Relaxed point defects in InAs2KBa3Te2 (P2/m)

Each is one defect in a periodic cell, named by the atoms that it adds and removes. Nearby atoms may have rearranged, and its site needn't be the most stable one. Unless it was free, the lattice is the bulk crystal's, which may come from another functional.

One Te vacancy (As16Ba24In8K8Te15, net moment 0.7 μB), relaxed in r2SCAN+rVV10:
71
Lattice="-0.0367 0 14.0422 -13.8392 0 20.9799 0.055 -13.8276 -21.0633" pbc="T T T"
As -1.436 -10.387 -12.653
Ba -1.812 -10.347 -9.263
In 0.015 -12.186 -7.031
In 0.019 -8.555 -7.021
As -1.478 -10.376 -5.632
Ba -5.025 -10.36 -5.41
K -1.889 -6.914 -4.801
Ba -1.826 -10.368 -2.228
Ba -1.83 -3.481 -2.242
Te -5.215 -10.373 -1.877
Ba -8.74 -10.359 -1.673
Ba -5.065 -6.913 -1.689
As -1.563 -6.913 -1.464
In 0 -5.273 0
In -0.003 -1.642 -0.01
As -1.496 -3.452 1.389
Ba -5.051 -10.373 1.606
Te -8.582 -10.404 1.841
Te -5.25 -6.922 1.805
K -1.907 -6.914 2.22
Ba -1.844 -3.46 4.793
Te -5.261 -10.401 5.147
Te -5.234 -3.454 5.144
Te -8.565 -6.913 5.16
Ba -5.083 -6.915 5.332
Ba -8.768 -10.287 5.358
As -12.287 -10.373 5.527
As -1.582 -6.914 5.557
As -1.563 0 5.559
In -13.771 -12.188 6.918
As -12.236 -6.911 8.393
As -1.491 -3.44 8.41
Ba -5.069 -3.455 8.627
Ba -8.731 -6.901 8.656
Te -8.589 -10.379 8.821
Te -5.268 -6.905 8.826
Te -8.6 -3.424 8.862
Te -5.33 0 8.866
Ba -11.974 -10.354 9.171
K -1.942 0 9.195
K -11.928 -6.922 11.723
Te -8.583 -6.914 12.181
Te -5.28 -3.426 12.168
Ba -8.786 -3.541 12.379
Ba -4.959 0 12.376
As -1.589 0 12.544
As -12.334 -10.373 12.553
In -13.814 -5.275 13.954
As -12.254 -6.917 15.414
Ba -8.75 -6.926 15.678
Ba -5.08 -3.467 15.654
Ba -8.731 0 15.747
Te -8.607 -3.449 15.842
Te -5.287 0 15.826
Ba -12.008 -10.374 16.195
Ba -11.993 -3.473 16.193
K -1.928 0 16.281
K -11.946 -6.906 18.744
K -11.959 0 18.713
Te -8.598 0 19.169
Ba -8.795 -3.468 19.39
Ba -5.106 0 19.382
As -12.352 -3.454 19.575
In -13.832 -8.553 20.975
As -12.281 0 22.443
Ba -8.82 0 22.555
Ba -12.027 -3.453 23.216
K -11.823 0 25.797
As -12.342 -3.455 26.591
In -13.826 -1.639 27.981
As -12.203 0 29.386
